Relaxed crystal structures

Al2TiO5 (Cmcm), relaxed in PBE0:
{"group": "Cmcm", "cell": {"a": 3.585, "b": 9.335, "c": 9.658}, "sites": [["Al", "8f", 0, 0.1404, 0.0554], ["Ti", "4c", 0, 0.8168, 0.25], ["O", "4c", 0, 0.238, 0.25], ["O", "8f", 0, 0.0445, 0.6172], ["O", "8f", 0, 0.3117, 0.5674]]}

ScAsO4 (I41/a), relaxed in r2SCAN:
{"group": "I4_1/a", "origin": 2, "cell": {"a": 4.804, "c": 10.735}, "sites": [["Sc", "4a", 0, 0.25, 0.125], ["As", "4b", 0, 0.25, 0.625], ["O", "16f", 0.1635, 0.009, 0.2952]]}
